Relaxed surfaces of ScAl2Te4 (P63mc)

Miller indices refer to the conventional cell with roughly a = 4.1 Å, c = 28.9 Å. A slab's termination, or an adsorbate's site, needn't be the most stable one. Unless it was free, the lattice is the bulk crystal's, which may come from another functional.

A (0001) slab (4 Al, 2 Sc and 8 Te atoms), relaxed in r2SCAN+rVV10 with the first 8 atoms held:
14
Lattice="4.156 0 0 -2.078 3.5992 0 0 0 40.0943" pbc="T T F"
Sc 2.078 1.2 12.874
Te 0 0 14.514
Al 0 0 17.102
Te 2.078 1.2 18.297
Te 0 2.399 21.797
Al 2.078 1.2 22.99
Te 2.078 1.2 25.58
Sc 0 2.399 27.221
Te 2.078 1.2 7.459
Al 0 2.399 8.647
Te 0 2.399 11.231
Te 0 0 28.863
Al 0 0 31.448
Te 0 2.399 32.634
